Relaxed structures: Hg0.6875Zn0.3125Se0.25Te0.75/Hg0.375Cd0.625Se0.625Te0.375 on CdTe(001)

Each layer is strained to the substrate's lattice, and an alloy is one quasirandom cell.

Bulk Hg0.6875Zn0.3125Se0.25Te0.75, strained in its (001) plane (11 Hg, 4 Se, 12 Te and 5 Zn atoms), relaxed in r2SCAN+rVV10:
32
Lattice="9.232 0 0 0 9.232 0 0 0 11.9153" pbc="T T T"
Hg 0.167 4.68 0.744
Hg 4.442 4.679 0.829
Hg 0.157 9.178 0.836
Hg 4.472 9.157 0.911
Te 6.94 4.622 2.209
Te 6.955 9.205 2.294
Se 2.281 4.763 2.412
Se 2.281 9.077 2.473
Zn 2.22 6.893 3.736
Hg 2.324 2.335 3.828
Hg 6.899 2.325 3.786
Hg 6.958 6.881 3.859
Se 0.149 6.812 5.171
Te 4.468 6.937 5.248
Te 4.623 2.294 5.426
Te 9.224 2.409 5.356
Zn 0.029 4.784 6.582
Zn 4.63 4.689 6.665
Hg 0.026 9.082 6.666
Zn 4.52 9.155 6.741
Te 2.308 4.634 7.963
Te 6.952 4.748 8.042
Se 2.41 9.216 8.008
Te 6.812 9.124 8.141
Hg 2.343 2.246 9.461
Hg 2.346 6.984 9.518
Zn 6.901 6.907 9.602
Hg 6.916 2.357 9.661
Te 9.174 6.96 11.011
Te 4.686 6.938 11.08
Te 0.087 2.283 11.159
Te 4.546 2.285 11.227

A superlattice of the two layers (15 Cd, 27 Hg, 21 Se, 27 Te and 6 Zn atoms), relaxed in r2SCAN:
96
Lattice="9.232 0 0 0 9.232 0 0 0 35.6143" pbc="T T T"
Hg 0.162 4.659 0.782
Hg 0.165 9.173 0.76
Hg 4.433 4.722 0.877
Hg 4.443 9.112 0.913
Te 6.941 4.649 2.191
Te 6.965 9.172 2.208
Se 2.268 4.759 2.435
Se 2.25 9.07 2.456
Hg 6.902 2.297 3.68
Zn 2.21 6.898 3.723
Hg 2.32 2.319 3.818
Hg 6.996 6.903 3.85
Se 0.156 6.814 5.171
Te 4.482 6.936 5.2
Te 9.199 2.403 5.304
Te 4.646 2.282 5.361
Zn 4.64 4.676 6.6
Zn 0.023 4.764 6.55
Hg 0.019 9.097 6.638
Zn 4.523 9.156 6.686
Te 2.317 4.621 7.901
Te 6.947 4.745 7.995
Se 2.418 9.22 7.956
Te 6.803 9.126 8.099
Hg 2.349 2.246 9.414
Hg 2.354 6.976 9.444
Hg 6.91 2.357 9.61
Zn 6.9 6.907 9.551
Te 9.179 6.964 10.937
Te 4.684 6.927 11.021
Te 0.085 2.277 11.097
Te 4.547 2.295 11.177
Hg 0.157 4.681 12.574
Hg 4.451 4.68 12.707
Hg 0.148 9.171 12.696
Hg 4.465 9.156 12.746
Te 6.953 4.64 14.07
Te 6.939 9.202 14.137
Se 2.263 4.775 14.253
Se 2.285 9.083 14.315
Hg 6.931 2.328 15.614
Zn 2.219 6.902 15.583
Hg 2.298 2.358 15.661
Hg 6.968 6.897 15.732
Se 0.155 6.891 17.008
Te 4.462 6.892 17.091
Te 4.621 2.335 17.224
Te 9.227 2.32 17.225
Cd 9.219 4.79 18.643
Hg 0.113 9.054 18.585
Cd 4.566 9.178 18.714
Cd 4.669 4.675 18.828
Se 6.994 4.675 20.151
Te 6.987 9.18 20.167
Te 2.261 4.659 20.306
Te 2.288 9.189 20.354
Hg 7.032 2.388 21.612
Hg 6.98 6.851 21.759
Cd 2.153 2.326 21.863
Cd 2.274 6.901 22.001
Te 4.664 2.364 23.185
Se 4.668 6.877 23.204
Se 9.157 2.321 23.295
Se 9.185 6.912 23.321
Hg 4.687 9.162 24.595
Hg 9.196 4.611 24.715
Hg 9.165 0.007 24.752
Cd 4.642 4.724 24.755
Se 6.902 4.646 26.148
Se 2.328 4.656 26.104
Te 2.346 9.207 26.19
Se 6.886 9.198 26.154
Cd 6.817 2.307 27.443
Cd 2.416 2.453 27.585
Cd 6.912 6.918 27.554
Cd 2.311 6.791 27.693
Se 4.667 2.355 29.012
Te 9.184 2.366 28.966
Se 4.662 6.876 29.011
Se 9.181 6.871 28.968
Cd 4.651 -0.001 30.316
Hg 9.225 9.16 30.391
Cd 4.776 4.618 30.485
Cd 9.06 4.721 30.537
Te 2.311 4.637 31.891
Te 2.339 9.198 31.92
Te 6.918 9.229 32.006
Se 6.909 4.616 32.091
Cd 2.187 2.317 33.444
Cd 2.325 6.899 33.538
Hg 6.978 2.343 33.609
Hg 6.886 6.886 33.564
Se 0.038 6.905 34.906
Se 0.054 2.311 35.016
Te 4.526 2.301 35.041
Se 4.564 6.919 34.97
